Relaxed surfaces of TiW2B4 (Immm)

Miller indices refer to the conventional cell with roughly a = 3.1 Å, b = 3.2 Å, c = 13.7 Å. A slab's termination, or an adsorbate's site, needn't be the most stable one. Unless it was free, the lattice is the bulk crystal's, which may come from another functional.

A (011) slab with B4 beyond the crystal's formula (B16Ti3W6), relaxed in r2SCAN:
25
Lattice="3.0736 0 0 1.5368 7.0183 0 0 0 24.8452" pbc="T T F"
B 1.537 1.21 7.629
B 3.074 2.048 7.587
B 3.074 6.491 7.967
B 1.537 5.627 8.246
W 1.537 3.2 8.746
Ti 3.074 0.674 9.364
W 3.074 5.261 9.912
B 3.074 2.864 10.445
B 1.537 1.944 10.65
B 1.537 0.242 11.071
B 1.537 6.331 11.281
W 1.537 3.919 11.855
Ti 3.074 1.438 12.423
W 3.074 5.976 12.99
B 3.074 3.563 13.564
B 1.537 2.634 13.774
B 1.537 0.932 14.195
B 3.074 0.012 14.401
W 1.537 4.634 14.933
Ti 3.074 2.202 15.481
W 3.074 6.694 16.1
B 3.074 4.268 16.599
B 1.537 3.404 16.878
B 1.537 1.667 17.216
B 3.074 0.828 17.258

A (011) slab with B8W2 beyond the crystal's formula (B32Ti6W14), relaxed in r2SCAN:
52
Lattice="6.1471 0 0 1.5368 7.0183 0 0 0 25.9638" pbc="T T F"
W 6.145 4.404 7.639
B 6.142 2.131 7.969
B 3.078 2.043 8.106
B 1.557 1.216 8.154
B 4.594 1.233 8.157
B 3.076 6.531 8.523
B 6.146 6.525 8.508
B 1.549 5.609 8.679
B 4.591 5.605 8.673
W 1.591 3.213 9.286
W 4.559 3.217 9.295
Ti 3.067 0.673 9.946
Ti 6.158 0.712 9.857
W 3.07 5.26 10.467
W 6.153 5.272 10.489
B 6.148 2.864 10.989
B 3.073 2.843 11.058
B 1.533 1.933 11.216
B 4.612 1.934 11.218
B 1.531 0.237 11.636
B 4.617 0.236 11.638
B 1.537 6.327 11.827
B 4.61 6.32 11.84
W 1.542 3.924 12.415
W 4.601 3.917 12.403
Ti 3.073 1.424 13.01
Ti 6.148 1.453 12.954
W 3.068 5.971 13.549
W 6.156 5.978 13.56
B 3.073 3.568 14.137
B 6.148 3.575 14.124
B 1.543 2.639 14.327
B 4.604 2.64 14.326
B 1.54 0.943 14.747
B 4.608 0.943 14.746
B 6.148 0.033 14.905
B 3.073 0.013 14.975
W 1.541 4.634 15.497
W 4.604 4.623 15.475
Ti 6.153 2.204 16.017
Ti 3.063 2.165 16.106
W 3.019 6.682 16.678
W 6.199 6.677 16.669
B 3.061 4.286 17.285
B 6.167 4.289 17.29
B 1.534 3.363 17.441
B 4.611 3.369 17.456
B 4.626 1.643 17.807
B 1.516 1.66 17.809
B 6.143 0.833 17.858
B 3.079 0.746 17.994
W 4.613 5.491 18.325

A (011) slab with B4Ti beyond the crystal's formula (B32Ti8W14), relaxed in r2SCAN:
54
Lattice="3.0736 0 0 0 14.0367 0 0 0 27.1185" pbc="T T F"
Ti 0 13.945 7.519
W 1.537 11.626 8.13
B 1.537 1.329 8.519
B 0 2.08 8.589
B 1.537 9.093 8.587
B 0 8.213 8.701
B 0 6.509 9.093
B 1.537 13.581 9.132
B 1.537 5.657 9.382
B 0 12.647 9.367
W 0 10.208 9.833
W 1.537 3.189 9.889
Ti 0 0.689 10.51
Ti 1.537 7.73 10.479
W 0 5.266 11.03
W 1.537 12.272 11.065
B 0 2.859 11.571
B 1.537 9.871 11.6
B 1.537 1.931 11.776
B 0 8.95 11.801
B 1.537 0.227 12.227
B 0 7.26 12.199
B 1.537 6.33 12.413
B 0 13.337 12.437
W 1.537 3.913 12.956
W 0 10.944 12.999
Ti 0 1.438 13.559
Ti 1.537 8.457 13.559
W 0 5.969 14.12
W 1.537 13 14.163
B 0 3.576 14.682
B 1.537 10.583 14.706
B 1.537 2.65 14.891
B 0 9.653 14.919
B 1.537 0.945 15.343
B 0 7.963 15.317
B 0 0.018 15.548
B 1.537 7.042 15.518
W 1.537 4.642 16.053
W 0 11.647 16.089
Ti 0 2.187 16.609
Ti 1.537 9.183 16.64
W 1.537 13.724 17.23
W 0 6.705 17.286
B 1.537 11.256 17.737
B 0 4.266 17.751
B 1.537 3.332 17.986
B 0 10.404 18.025
B 0 8.7 18.417
B 0 0.797 18.529
B 1.537 7.821 18.532
B 1.537 1.548 18.6
W 1.537 5.287 18.988
Ti 0 2.968 19.599

A (011) slab with Ti2 beyond the crystal's formula (B32Ti10W16), relaxed in r2SCAN:
58
Lattice="3.0736 0 0 0 14.0367 0 0 0 28.2732" pbc="T T F"
W 1.537 3.244 7.592
Ti 0 0.849 8.045
Ti 1.537 7.646 8.081
W 0 5.235 8.603
B 0 2.815 9.138
B 0 9.036 9.097
B 1.537 9.805 9.152
B 1.537 1.882 9.333
B 1.537 0.068 9.559
B 0 7.271 9.697
B 1.537 6.334 9.913
B 0 13.314 9.863
W 0 10.915 10.446
W 1.537 3.916 10.483
Ti 0 1.426 11.047
Ti 1.537 8.41 11.074
W 0 5.969 11.624
W 1.537 12.998 11.6
B 1.537 10.588 12.138
B 0 3.582 12.201
B 0 9.661 12.342
B 1.537 2.657 12.405
B 1.537 0.953 12.768
B 0 7.957 12.805
B 0 0.022 12.979
B 1.537 7.039 13.015
W 0 11.647 13.521
W 1.537 4.652 13.596
Ti 0 2.157 14.137
Ti 1.537 9.176 14.137
W 1.537 13.699 14.677
W 0 6.705 14.752
B 0 4.293 15.294
B 1.537 11.312 15.258
B 1.537 3.361 15.506
B 0 10.394 15.469
B 1.537 1.658 15.868
B 0 8.69 15.931
B 0 0.733 16.072
B 1.537 7.763 16.135
W 0 12.383 16.65
W 1.537 5.353 16.674
Ti 0 2.889 17.226
Ti 1.537 9.941 17.199
W 1.537 0.399 17.79
W 0 7.436 17.827
B 0 5.037 18.41
B 1.537 12.018 18.36
B 0 11.081 18.576
B 1.537 4.246 18.715
B 1.537 2.433 18.941
B 0 1.499 19.135
B 1.537 8.546 19.121
B 0 9.316 19.176
W 0 13.116 19.67
Ti 0 3.466 20.229
Ti 1.537 10.705 20.192
W 1.537 1.07 20.682
